Relaxed structures from a DFT study of N on O's site in amorphous Ga2O3

They can include metastable forms and reference structures, such as a clean host or a free molecule. Learned potentials proposed many of the starting structures, and made any amorphous part.

A periodic cell (Ga72NO107, charge +1), relaxed in r2SCAN:
180
Lattice="12.8193 0 0 0 12.8193 0 0 0 12.8193" pbc="T T T"
O 11.992 9.668 0.049
O 3.738 8.098 0.073
Ga 8.21 9.465 0.092
O 2.706 12.624 0.232
O 10.557 2.34 0.345
Ga 11.466 3.934 0.379
O 8.713 4.649 0.46
O 1.676 9.817 0.544
O 5.692 0.042 0.672
Ga 1.587 1.181 0.742
Ga 6.357 1.733 0.679
O 8.111 11.24 0.683
Ga 4.403 6.521 0.756
O 10.482 12.242 0.897
Ga 1.825 4.657 0.982
O 0.421 7.353 0.957
Ga 3.138 10.953 0.991
N 7.41 5.014 1.086
O 0.078 0.344 1.444
Ga 11.457 6.83 1.373
O 8.423 8.276 1.396
O 2.047 2.809 1.528
Ga 11.164 1.106 1.613
O 11.102 5.091 1.803
Ga 7.459 6.844 1.798
Ga 0.172 9.152 1.754
O 3.546 5.371 1.867
O 5.655 7.448 1.931
O 4.838 10.573 1.995
Ga 9.06 11.996 2.177
O 6.543 2.261 2.404
O 12.063 2.745 2.498
O 11.439 8.216 2.542
Ga 7.271 3.92 2.62
Ga 5.522 12.268 2.577
O 1.037 5.015 2.686
O 12.408 10.558 2.836
O 2.388 11.295 2.779
O 4.3 0.897 2.912
Ga 5.421 9.083 2.918
O 9.801 0.803 2.958
O 1.541 8.41 3.03
Ga 0.508 12.157 2.998
Ga 1.062 2.94 3.107
O 7.3 12.171 3.075
O 8.925 3.868 3.428
Ga 10.883 3.915 3.393
O 1.621 0.917 3.503
O 9.447 10.734 3.505
Ga 4.993 2.465 3.629
O 5.742 4.369 3.627
Ga 4.027 5.132 3.64
O 7.899 6.549 3.631
Ga 1.399 6.624 3.56
Ga 10.894 9.544 3.721
O 6.941 9.361 3.973
Ga 2.415 9.709 3.97
Ga 3.127 12.681 4.149
O 3.419 3.444 4.206
O 4.135 8.932 4.237
Ga 7.813 10.983 4.461
Ga 8.813 5.272 4.646
O 2.985 6.329 4.558
O 4.841 11.955 4.569
O 12.395 12.81 4.552
O 10.659 5.383 4.702
Ga 8.069 8.067 4.685
Ga 9.707 1.258 4.759
O 9.869 8.246 4.84
O 10.939 2.674 4.922
O 0.925 3.045 4.964
O 0.45 6.832 5.187
O 1.937 10.953 5.179
Ga 0.819 1.132 5.346
O 5.739 2.031 5.285
O 11.606 9.98 5.438
Ga 5.816 0.236 5.69
O 8.392 2.095 5.8
Ga 2.5 3.528 5.842
O 7.407 12.181 5.832
O 2.555 0.658 5.857
Ga 11.677 11.767 5.882
O 10.043 12.629 5.941
O 7.7 4.929 6.021
Ga 11.698 6.272 5.95
Ga 4.277 8.649 6.076
Ga 6.763 3.285 6.224
O 7.301 7.634 6.349
O 8.563 9.99 6.269
Ga 1.936 6.794 6.389
O 2.458 8.604 6.378
Ga 11.687 3.15 6.518
Ga 10.327 9.152 6.536
O 5.354 4.507 6.841
O 12.446 4.779 6.846
O 5.466 9.846 6.799
O 2.435 5.048 6.939
Ga 1.584 10.55 6.932
O 0.043 1.787 6.968
Ga 6.419 6.082 6.976
O 4.795 7.22 7.189
O 10.795 7.389 7.197
Ga 8.772 11.755 7.211
O 0.165 11.857 7.187
O 4.998 0.245 7.405
O 3.203 2.697 7.372
Ga 7.184 9.262 7.355
Ga 3.191 0.801 7.589
Ga 8.902 2.07 7.573
O 10.411 3.067 7.889
O 10.441 10.569 7.892
O 3.102 11.249 7.872
Ga 5.193 11.311 7.914
O 7.337 2.913 8.003
Ga 3.976 4.255 8.09
O 0.894 6.901 8.061
O 7.17 11.114 8.282
O 8.924 0.414 8.361
Ga 0.495 5.152 8.511
O 0.633 9.826 8.45
Ga 0.24 1.225 8.696
O 6.791 5.813 8.822
Ga 12.033 11.062 8.802
Ga 10.708 6.878 9.004
Ga 4.247 7.403 8.966
O 2.014 0.808 9.09
O 7.526 8.786 9.124
O 11.712 0.103 9.177
Ga 6.786 4.001 9.338
O 11.576 5.28 9.27
O 3.79 5.676 9.321
Ga 0.848 8.23 9.323
O 2.869 8.566 9.272
O 5.035 3.367 9.538
Ga 3.087 10.363 9.511
O 12.576 2.716 9.741
Ga 10.914 3.599 9.721
O 4.958 10.644 9.655
Ga 10.069 0.54 9.796
O 1.5 4.665 9.939
O 11.729 8.118 9.905
O 9.214 6.68 10.007
Ga 6.894 10.385 10.032
Ga 7.276 7.187 10.054
O 9.71 2.254 10.306
O 5.358 7.825 10.34
O 1.992 11.24 10.696
O 12.07 10.912 10.758
O 4.188 0.667 10.896
Ga 2.343 0.22 10.974
O 7.626 3.922 10.971
Ga 3.161 5.166 10.979
O 6.787 12.056 10.987
Ga 4.485 2.498 11.07
Ga 1.04 3.208 11.066
O 1.12 8.49 11.153
O 9.623 12.271 11.15
O 2.949 3.384 11.52
O 10.418 4.351 11.554
Ga 11.106 8.505 11.602
O 1.151 1.413 11.729
O 6.78 9.438 11.738
Ga 0.722 10.242 11.723
Ga 9.274 5.897 11.753
O 7.459 6.517 11.79
Ga 4.975 8.954 11.767
O 9.648 9.655 11.751
Ga 5.14 12.165 11.846
Ga 9.079 2.882 11.981
O 4.839 5.577 12.046
Ga 6.484 4.802 12.196
O 4.226 10.611 12.193
Ga 10.785 11.171 12.192
Ga 8.122 12.514 12.164
O 2.286 5.935 12.445
O 5.579 2.99 12.461
O 10.608 6.99 12.544
O 0.365 4.051 12.623
O 8.003 1.47 12.672
Ga 1.853 7.753 12.659

A periodic cell (Ga72NO107, charge +1), relaxed in HSE06:
180
Lattice="12.8193 0 0 0 12.8193 0 0 0 12.8193" pbc="T T T"
O 11.996 9.672 0.044
O 3.733 8.091 0.06
Ga 8.204 9.477 0.083
O 2.699 12.623 0.242
O 10.549 2.356 0.356
Ga 11.456 3.947 0.375
O 8.706 4.67 0.459
O 1.675 9.822 0.549
O 5.694 0.049 0.67
Ga 1.578 1.179 0.74
Ga 6.362 1.737 0.674
O 8.121 11.251 0.671
Ga 4.397 6.523 0.754
O 10.483 12.25 0.889
Ga 1.82 4.657 0.987
O 0.416 7.364 0.953
Ga 3.132 10.958 0.995
N 7.428 5.026 1.075
Ga 11.456 6.839 1.37
O 8.396 8.281 1.377
O 0.073 0.36 1.462
O 2.028 2.809 1.527
Ga 11.158 1.113 1.611
O 11.11 5.101 1.802
Ga 7.447 6.852 1.802
Ga 0.172 9.155 1.755
O 3.546 5.366 1.856
O 5.643 7.454 1.935
O 4.829 10.578 2.005
Ga 9.066 11.997 2.17
O 6.556 2.276 2.391
O 12.051 2.756 2.511
O 11.432 8.226 2.531
Ga 7.277 3.934 2.607
Ga 5.527 12.272 2.569
O 1.045 5.02 2.688
O 12.409 10.561 2.833
O 2.389 11.302 2.797
O 4.322 0.914 2.909
Ga 5.41 9.087 2.928
O 9.811 0.798 2.962
O 1.533 8.406 3.039
Ga 0.508 12.157 3.006
Ga 1.043 2.943 3.101
O 7.301 12.169 3.062
O 8.925 3.89 3.422
Ga 10.875 3.926 3.397
O 1.624 0.92 3.499
O 9.44 10.732 3.493
Ga 5.02 2.474 3.634
O 5.748 4.376 3.607
Ga 4.029 5.126 3.622
Ga 1.41 6.622 3.573
O 7.899 6.561 3.632
Ga 10.887 9.547 3.716
O 6.936 9.366 3.973
Ga 2.408 9.709 3.972
Ga 3.141 12.711 4.122
O 3.449 3.446 4.215
O 4.127 8.937 4.247
Ga 7.81 10.987 4.446
O 2.999 6.322 4.542
Ga 8.811 5.285 4.643
O 4.84 11.975 4.557
O 12.41 12.811 4.562
O 10.655 5.386 4.714
Ga 8.06 8.075 4.689
Ga 9.721 1.257 4.762
O 9.856 8.257 4.838
O 10.94 2.682 4.929
O 0.948 3.039 4.958
O 0.457 6.809 5.198
O 1.892 10.911 5.192
Ga 0.834 1.133 5.343
O 5.766 2.031 5.286
O 11.587 9.986 5.43
Ga 5.819 0.235 5.689
O 2.559 0.637 5.849
O 8.407 2.093 5.803
Ga 2.516 3.542 5.831
O 7.406 12.174 5.822
Ga 11.681 11.765 5.881
O 10.046 12.623 5.935
O 7.702 4.931 6.015
Ga 11.704 6.259 5.963
Ga 4.275 8.633 6.083
Ga 6.78 3.286 6.232
O 7.298 7.636 6.347
O 8.559 9.986 6.279
Ga 1.929 6.782 6.406
O 2.47 8.569 6.404
Ga 11.694 3.139 6.525
Ga 10.323 9.153 6.53
O 5.459 9.838 6.797
O 5.375 4.503 6.857
O 12.451 4.768 6.862
O 2.466 5.053 6.926
Ga 1.574 10.545 6.943
O 0.055 1.782 6.965
Ga 6.43 6.081 6.986
O 4.815 7.22 7.208
O 10.798 7.389 7.196
Ga 8.768 11.748 7.204
O 0.15 11.842 7.198
O 4.984 0.228 7.393
O 3.208 2.702 7.358
Ga 7.175 9.264 7.353
Ga 3.193 0.817 7.575
Ga 8.91 2.059 7.572
O 10.423 3.042 7.893
O 10.443 10.561 7.89
O 3.097 11.22 7.874
Ga 5.174 11.297 7.911
O 7.357 2.917 8.006
Ga 3.987 4.255 8.086
O 0.887 6.889 8.076
O 7.156 11.113 8.277
O 8.937 0.405 8.354
Ga 0.466 5.156 8.54
O 0.634 9.822 8.461
Ga 0.244 1.222 8.694
O 6.805 5.807 8.826
Ga 12.027 11.057 8.803
Ga 10.701 6.887 9.004
Ga 4.244 7.392 8.974
O 2.019 0.799 9.076
O 7.506 8.788 9.12
O 11.72 0.102 9.186
Ga 6.791 3.996 9.339
O 11.544 5.275 9.262
O 3.787 5.664 9.327
Ga 0.849 8.227 9.329
O 2.867 8.552 9.29
O 5.044 3.36 9.533
Ga 3.076 10.351 9.511
O 12.586 2.718 9.736
Ga 10.915 3.585 9.72
O 4.946 10.638 9.654
Ga 10.075 0.533 9.791
O 11.732 8.105 9.916
O 1.482 4.676 9.953
O 9.214 6.701 10.011
Ga 6.874 10.386 10.023
Ga 7.273 7.19 10.051
O 9.724 2.245 10.312
O 5.354 7.824 10.343
O 1.999 11.238 10.704
O 12.071 10.914 10.76
O 4.185 0.67 10.911
Ga 2.347 0.219 10.969
O 7.623 3.916 10.975
Ga 3.157 5.163 10.985
O 6.78 12.05 10.989
Ga 4.49 2.499 11.067
Ga 1.039 3.21 11.072
O 9.622 12.271 11.146
O 1.118 8.493 11.156
O 2.951 3.381 11.498
O 10.41 4.351 11.552
Ga 11.107 8.508 11.607
O 1.162 1.413 11.726
Ga 9.272 5.903 11.749
O 6.775 9.442 11.73
Ga 0.722 10.241 11.724
O 7.457 6.507 11.774
Ga 4.971 8.957 11.764
O 9.654 9.657 11.762
Ga 5.139 12.166 11.852
Ga 9.079 2.884 11.976
O 4.837 5.571 12.055
Ga 6.485 4.804 12.196
O 4.233 10.613 12.205
Ga 10.783 11.173 12.189
Ga 8.121 12.519 12.151
O 2.28 5.931 12.448
O 5.582 2.987 12.454
O 10.607 6.994 12.543
O 0.358 4.043 12.628
O 8.001 1.472 12.658
Ga 1.847 7.75 12.657

A periodic cell (Ga72NO107, net moment 1 μB), relaxed in r2SCAN:
180
Lattice="12.8193 0 0 0 12.8193 0 0 0 12.8193" pbc="T T T"
O 3.862 7.907 0.105
Ga 8.303 9.389 0.141
O 12.081 9.666 0.087
O 10.631 2.288 0.285
Ga 11.51 3.893 0.339
O 2.761 12.626 0.279
O 8.145 3.865 0.466
Ga 6.485 1.727 0.646
O 1.768 9.807 0.595
O 5.738 0.057 0.678
Ga 1.626 1.189 0.733
O 8.153 11.156 0.727
Ga 1.848 4.678 0.892
Ga 4.802 6.43 0.905
O 10.513 12.23 0.88
O 0.516 7.328 0.988
Ga 3.17 10.987 1.067
O 0.109 0.344 1.435
N 6.561 5.527 1.435
Ga 11.52 6.824 1.359
O 8.6 8.211 1.436
O 2.03 2.849 1.476
Ga 11.2 1.106 1.595
O 11.018 5.095 1.704
O 3.525 5.476 1.826
Ga 0.237 9.146 1.775
Ga 7.375 7.104 2.076
O 5.639 7.832 2.088
O 4.822 10.725 2.072
Ga 7.408 4 2.224
Ga 9.106 11.992 2.172
O 6.593 2.347 2.353
O 12.054 2.805 2.459
O 1.03 5.036 2.616
O 11.506 8.192 2.559
Ga 5.575 12.39 2.571
O 12.422 10.565 2.835
O 9.847 0.798 2.946
O 4.349 1.018 2.862
O 2.38 11.368 2.876
Ga 0.524 12.173 3.018
Ga 1.066 3.009 3.072
O 1.576 8.445 3.051
Ga 5.38 9.319 3.114
O 7.352 12.234 3.086
O 8.885 3.968 3.329
Ga 10.825 3.951 3.35
O 1.617 1.01 3.458
Ga 1.413 6.642 3.507
O 9.481 10.741 3.518
Ga 5.093 2.59 3.562
O 5.736 4.435 3.632
Ga 4.023 5.166 3.596
Ga 10.936 9.543 3.736
O 7.86 6.677 3.819
Ga 3.177 0.039 4.047
O 3.402 3.463 4.127
O 6.968 9.455 4.097
Ga 2.344 9.754 4.064
O 4.085 9.095 4.387
O 12.402 0.042 4.544
O 2.971 6.35 4.537
Ga 7.865 11.056 4.482
O 4.851 12.059 4.54
Ga 8.684 5.245 4.648
O 10.559 5.394 4.674
Ga 9.71 1.25 4.755
O 10.916 2.695 4.88
O 0.926 3.089 4.942
Ga 8.107 8.168 4.87
O 9.931 8.263 4.882
O 0.431 6.834 5.14
O 1.637 10.883 5.232
Ga 0.815 1.202 5.32
O 5.708 2.065 5.261
O 11.625 10.013 5.462
Ga 5.836 0.282 5.695
O 2.517 0.588 5.802
O 8.393 2.085 5.768
Ga 2.546 3.547 5.772
Ga 11.643 6.303 5.855
Ga 11.733 11.797 5.882
O 7.405 12.182 5.885
O 10.057 12.597 5.927
O 7.593 4.918 6.053
Ga 4.239 8.707 6.193
Ga 6.584 3.34 6.265
O 8.583 9.961 6.313
Ga 1.908 6.802 6.361
O 2.424 8.597 6.44
Ga 11.61 3.168 6.5
O 7.31 7.634 6.476
Ga 10.38 9.176 6.578
O 12.344 4.811 6.788
O 2.372 5.044 6.881
O 5.489 9.862 6.871
O 12.808 1.815 6.957
O 5.229 4.52 7
Ga 6.33 6.087 7.025
Ga 1.534 10.542 6.992
O 4.764 7.247 7.244
O 10.86 7.402 7.192
Ga 8.809 11.749 7.245
O 3.208 2.644 7.256
O 0.135 11.885 7.266
O 4.997 0.255 7.4
Ga 7.206 9.264 7.44
Ga 3.161 0.764 7.533
Ga 8.834 2.09 7.55
O 10.348 3.097 7.894
O 3.094 11.257 7.864
O 7.222 2.852 7.971
O 10.436 10.556 7.952
Ga 5.271 11.353 7.954
O 0.934 6.845 8.103
Ga 3.655 4.204 8.246
O 7.215 11.098 8.341
O 8.937 0.435 8.352
Ga 0.562 5.045 8.369
O 0.625 9.802 8.488
Ga 0.2 1.229 8.687
Ga 12.033 11.056 8.844
O 6.728 5.828 8.863
O 1.992 0.794 9.05
Ga 10.851 6.832 8.965
Ga 4.269 7.396 9.035
O 11.71 0.08 9.241
O 7.551 8.763 9.205
Ga 6.642 3.985 9.277
O 1.728 4.057 9.349
O 11.709 5.225 9.327
O 2.899 8.584 9.278
O 3.653 5.735 9.413
Ga 0.922 8.2 9.353
Ga 3.125 10.371 9.503
O 4.892 3.375 9.564
Ga 10.897 3.573 9.733
O 4.975 10.647 9.665
Ga 10.056 0.532 9.813
O 12.478 2.606 9.858
O 9.29 6.677 9.885
O 11.817 8.084 9.905
Ga 7.297 7.133 10.101
Ga 6.887 10.318 10.093
O 9.706 2.232 10.332
O 5.403 7.814 10.397
O 2.042 11.228 10.717
O 7.606 3.845 10.794
O 12.127 10.853 10.791
Ga 2.353 0.215 10.904
O 4.198 0.625 10.889
Ga 1.12 3.193 10.951
O 6.77 11.964 11.027
Ga 4.471 2.453 11.105
Ga 3.515 5.179 11.149
O 9.63 12.164 11.1
O 1.195 8.467 11.204
O 2.976 3.44 11.56
O 10.348 4.353 11.596
Ga 9.461 5.973 11.596
Ga 11.239 8.539 11.591
O 1.245 1.423 11.71
O 7.671 6.396 11.834
O 6.843 9.346 11.817
O 9.729 9.612 11.792
Ga 0.814 10.217 11.772
Ga 5.028 8.897 11.888
Ga 5.129 12.142 11.899
Ga 9.053 2.792 12.011
O 5.075 5.549 12.045
Ga 6.723 4.651 12.24
Ga 10.837 11.159 12.196
Ga 8.148 12.367 12.157
O 2.24 5.878 12.284
O 4.268 10.559 12.259
O 5.609 2.922 12.437
O 0.375 4.064 12.491
O 10.751 6.994 12.487
O 8.068 1.286 12.636
Ga 1.983 7.681 12.687

A periodic cell (Ga72NO107, net moment 1 μB), relaxed in HSE06:
180
Lattice="12.8193 0 0 0 12.8193 0 0 0 12.8193" pbc="T T T"
O 3.862 7.898 0.092
Ga 8.298 9.406 0.13
O 12.085 9.668 0.081
O 10.623 2.309 0.3
Ga 11.505 3.908 0.333
O 2.759 12.628 0.294
O 8.111 3.861 0.458
Ga 6.492 1.735 0.638
O 1.766 9.815 0.602
O 5.737 0.068 0.675
Ga 1.623 1.187 0.728
O 8.165 11.172 0.712
Ga 1.849 4.674 0.903
Ga 4.799 6.427 0.901
O 10.52 12.239 0.87
O 0.511 7.339 0.981
Ga 3.164 10.992 1.073
N 6.563 5.557 1.443
Ga 11.52 6.834 1.355
O 8.575 8.225 1.418
O 0.108 0.363 1.451
O 2.014 2.846 1.477
Ga 11.197 1.115 1.593
O 11.036 5.104 1.704
O 3.535 5.467 1.823
Ga 0.237 9.147 1.776
Ga 7.36 7.137 2.091
O 5.622 7.843 2.099
O 4.809 10.736 2.085
Ga 7.391 4.012 2.223
Ga 9.114 11.996 2.161
O 6.593 2.353 2.342
O 12.044 2.814 2.473
O 11.498 8.204 2.548
O 1.041 5.039 2.619
Ga 5.576 12.399 2.564
O 12.425 10.568 2.832
O 9.859 0.791 2.948
O 4.36 1.025 2.869
O 2.375 11.371 2.895
Ga 0.524 12.175 3.021
Ga 1.048 3.006 3.069
O 1.565 8.437 3.062
Ga 5.365 9.328 3.125
O 7.352 12.236 3.068
O 8.883 4.001 3.313
Ga 10.816 3.96 3.351
O 1.62 1.011 3.463
Ga 1.429 6.635 3.524
O 9.474 10.743 3.505
Ga 5.11 2.591 3.572
O 5.748 4.429 3.619
Ga 4.035 5.159 3.587
Ga 10.929 9.548 3.73
O 7.86 6.7 3.822
Ga 3.184 0.049 4.04
O 3.429 3.467 4.142
O 6.96 9.466 4.098
Ga 2.334 9.752 4.065
O 4.074 9.101 4.397
O 2.987 6.339 4.531
Ga 7.859 11.066 4.461
O 4.856 12.075 4.535
O 12.418 0.038 4.554
Ga 8.682 5.266 4.638
O 10.556 5.396 4.684
Ga 9.727 1.244 4.755
O 10.915 2.702 4.883
O 0.943 3.084 4.938
Ga 8.099 8.187 4.879
O 9.918 8.278 4.88
O 0.439 6.81 5.152
O 1.613 10.844 5.249
Ga 0.829 1.201 5.317
O 5.73 2.063 5.267
O 11.609 10.017 5.453
Ga 5.841 0.28 5.698
O 2.521 0.574 5.802
O 8.41 2.076 5.76
Ga 2.551 3.565 5.766
Ga 11.65 6.286 5.868
Ga 11.741 11.791 5.884
O 7.411 12.179 5.873
O 10.066 12.592 5.924
O 7.591 4.926 6.038
Ga 4.236 8.694 6.199
Ga 6.593 3.348 6.262
O 8.581 9.958 6.327
Ga 1.899 6.794 6.381
Ga 11.614 3.155 6.503
O 7.306 7.641 6.477
O 2.433 8.569 6.465
Ga 10.378 9.175 6.572
O 12.349 4.795 6.801
O 2.392 5.05 6.882
O 5.48 9.855 6.871
O 12.815 1.806 6.952
O 5.246 4.521 7.009
Ga 6.341 6.091 7.032
Ga 1.534 10.536 7.007
O 10.864 7.4 7.189
Ga 8.807 11.744 7.235
O 3.203 2.657 7.251
O 4.78 7.249 7.26
O 0.129 11.87 7.275
O 4.983 0.239 7.392
Ga 7.197 9.269 7.442
Ga 3.166 0.789 7.522
Ga 8.838 2.079 7.537
O 10.355 3.073 7.894
O 10.442 10.548 7.948
O 3.095 11.224 7.874
O 7.238 2.857 7.957
Ga 5.244 11.338 7.953
O 0.925 6.836 8.119
Ga 3.672 4.212 8.238
O 8.945 0.428 8.343
O 7.197 11.099 8.335
Ga 0.541 5.044 8.394
O 0.629 9.798 8.502
Ga 0.2 1.221 8.68
Ga 12.03 11.05 8.847
O 6.745 5.822 8.861
O 1.994 0.784 9.034
Ga 10.846 6.841 8.965
Ga 4.269 7.388 9.044
O 11.712 0.078 9.24
O 7.532 8.767 9.203
Ga 6.646 3.979 9.263
O 11.68 5.22 9.32
O 2.898 8.567 9.299
O 1.718 4.078 9.367
O 3.672 5.722 9.422
Ga 0.92 8.196 9.361
O 4.9 3.361 9.549
Ga 3.117 10.354 9.512
Ga 10.898 3.559 9.729
O 4.966 10.636 9.666
Ga 10.058 0.53 9.806
O 12.488 2.607 9.844
O 9.291 6.7 9.889
O 11.821 8.072 9.919
Ga 7.295 7.135 10.096
Ga 6.87 10.32 10.085
O 9.724 2.226 10.345
O 5.402 7.81 10.402
O 2.049 11.225 10.727
O 7.607 3.833 10.778
O 12.131 10.86 10.795
Ga 2.352 0.212 10.888
O 4.191 0.621 10.896
Ga 1.12 3.192 10.954
O 6.761 11.959 11.029
Ga 4.474 2.447 11.09
O 9.63 12.168 11.094
Ga 3.512 5.169 11.155
O 1.198 8.467 11.209
O 2.981 3.429 11.546
O 10.339 4.359 11.599
Ga 9.458 5.98 11.59
Ga 11.237 8.541 11.598
O 1.254 1.417 11.703
O 7.667 6.379 11.816
O 6.839 9.351 11.81
O 9.736 9.619 11.797
Ga 0.814 10.213 11.776
Ga 5.027 8.898 11.887
Ga 5.126 12.143 11.907
Ga 9.05 2.797 12.014
O 5.072 5.531 12.053
Ga 8.146 12.375 12.14
Ga 6.719 4.639 12.212
Ga 10.836 11.164 12.19
O 2.243 5.868 12.294
O 4.275 10.559 12.271
O 5.613 2.91 12.415
O 0.373 4.057 12.492
O 10.739 7.001 12.49
O 8.067 1.287 12.624
Ga 1.98 7.672 12.685

A periodic cell (Ga72NO107, charge -1), relaxed in r2SCAN:
180
Lattice="12.8193 0 0 0 12.8193 0 0 0 12.8193" pbc="T T T"
O 3.857 7.887 0.127
Ga 8.319 9.347 0.14
O 12.087 9.664 0.087
O 10.68 2.263 0.247
Ga 11.514 3.889 0.336
O 2.779 12.632 0.289
O 8.139 3.704 0.537
Ga 6.577 1.799 0.648
O 1.769 9.817 0.601
O 5.778 0.111 0.684
Ga 1.63 1.184 0.739
O 8.168 11.125 0.726
Ga 1.855 4.67 0.899
Ga 4.838 6.377 0.93
O 10.521 12.222 0.88
O 0.521 7.326 0.991
Ga 3.176 10.988 1.075
N 6.548 5.528 1.333
Ga 11.511 6.827 1.34
O 0.115 0.339 1.443
O 2.019 2.84 1.489
O 8.642 8.197 1.452
Ga 11.203 1.106 1.593
O 11.006 5.096 1.689
Ga 0.245 9.139 1.777
O 3.502 5.475 1.851
Ga 7.381 7.049 1.985
O 5.693 7.906 2.015
O 4.825 10.763 2.083
Ga 9.102 11.993 2.162
Ga 7.296 4.066 2.264
O 6.554 2.358 2.387
O 12.036 2.807 2.466
O 1.009 5.026 2.616
O 11.508 8.187 2.553
Ga 5.585 12.428 2.551
O 12.421 10.558 2.833
O 9.843 0.8 2.943
O 4.329 1 2.895
O 2.376 11.353 2.877
Ga 0.524 12.165 3.025
Ga 1.054 3.014 3.085
O 1.582 8.437 3.053
Ga 5.405 9.335 3.087
O 7.355 12.242 3.087
O 8.841 3.977 3.33
Ga 10.777 3.951 3.333
O 1.61 0.991 3.479
Ga 1.427 6.627 3.492
O 9.484 10.755 3.518
Ga 5.075 2.568 3.604
Ga 4.039 5.14 3.613
Ga 10.925 9.541 3.721
O 5.725 4.384 3.777
O 7.829 6.668 3.783
Ga 3.17 0.008 4.071
O 3.351 3.444 4.117
O 6.965 9.48 4.111
Ga 2.36 9.739 4.066
O 4.105 9.079 4.365
O 12.39 0.031 4.549
O 2.973 6.333 4.544
Ga 7.87 11.07 4.488
Ga 8.657 5.255 4.64
O 4.838 12.042 4.577
O 10.54 5.402 4.657
Ga 9.684 1.258 4.755
Ga 8.082 8.156 4.821
O 10.89 2.7 4.879
O 9.903 8.277 4.864
O 0.899 3.076 4.956
O 0.435 6.826 5.121
O 1.661 10.886 5.227
Ga 0.805 1.187 5.328
O 5.679 2.049 5.311
O 11.618 10.009 5.45
Ga 5.819 0.271 5.719
O 2.506 0.584 5.823
O 8.374 2.091 5.783
Ga 2.528 3.536 5.776
Ga 11.645 6.294 5.826
Ga 11.71 11.791 5.885
O 7.401 12.194 5.891
O 10.042 12.604 5.928
O 7.598 4.931 6.073
Ga 4.248 8.704 6.177
Ga 6.563 3.359 6.271
Ga 1.913 6.8 6.341
O 8.587 9.985 6.321
O 2.428 8.596 6.41
Ga 11.602 3.164 6.493
O 7.301 7.646 6.453
Ga 10.368 9.175 6.563
O 12.334 4.809 6.775
O 2.343 5.034 6.885
O 5.485 9.867 6.865
O 12.796 1.809 6.967
O 5.207 4.537 6.99
Ga 6.326 6.094 7.023
Ga 1.535 10.55 6.987
O 4.761 7.254 7.245
O 10.88 7.406 7.157
O 3.209 2.645 7.261
Ga 8.795 11.76 7.252
O 0.126 11.88 7.257
O 4.989 0.256 7.431
Ga 7.207 9.272 7.425
Ga 3.158 0.769 7.547
Ga 8.818 2.111 7.565
O 10.35 3.099 7.898
O 10.445 10.555 7.944
O 3.087 11.254 7.869
O 7.223 2.902 7.996
Ga 5.259 11.347 7.96
O 0.933 6.848 8.086
Ga 3.672 4.2 8.252
Ga 0.594 5.034 8.34
O 7.202 11.102 8.345
O 8.93 0.446 8.356
O 0.637 9.806 8.488
Ga 0.192 1.232 8.7
Ga 12.033 11.051 8.843
O 6.704 5.845 8.863
Ga 10.897 6.817 8.922
Ga 4.275 7.392 9.044
O 1.984 0.788 9.056
O 11.703 0.076 9.243
O 7.563 8.773 9.19
O 1.73 4.027 9.336
Ga 6.662 4.012 9.343
O 11.748 5.213 9.319
Ga 0.933 8.197 9.345
O 2.894 8.577 9.266
O 3.626 5.739 9.406
Ga 3.119 10.362 9.507
O 4.906 3.383 9.574
Ga 10.902 3.576 9.739
O 4.963 10.634 9.659
Ga 10.049 0.536 9.822
O 9.32 6.635 9.792
O 12.472 2.593 9.881
O 11.832 8.084 9.879
Ga 7.308 7.148 10.078
Ga 6.859 10.303 10.097
O 9.689 2.241 10.326
O 5.407 7.853 10.389
O 2.049 11.228 10.727
O 12.13 10.838 10.788
Ga 2.367 0.217 10.909
O 4.205 0.631 10.896
O 7.635 3.941 10.856
Ga 1.127 3.19 10.955
O 6.751 11.952 11.026
Ga 4.494 2.465 11.13
O 9.629 12.138 11.085
Ga 3.528 5.179 11.153
O 1.198 8.461 11.206
Ga 9.495 5.986 11.52
O 2.978 3.437 11.559
O 10.361 4.354 11.593
Ga 11.264 8.543 11.569
O 1.25 1.415 11.716
O 7.746 6.501 11.788
O 6.846 9.35 11.827
O 9.74 9.595 11.782
Ga 0.823 10.213 11.779
Ga 5.038 8.877 11.935
Ga 5.133 12.166 11.94
Ga 9.059 2.785 12.029
O 5.077 5.58 12.002
Ga 8.139 12.325 12.147
Ga 10.834 11.149 12.195
O 2.228 5.862 12.278
O 4.285 10.561 12.277
O 5.624 2.934 12.444
Ga 6.791 4.764 12.362
O 10.79 6.986 12.445
O 0.382 4.056 12.496
O 8.104 1.237 12.608
Ga 1.993 7.662 12.686
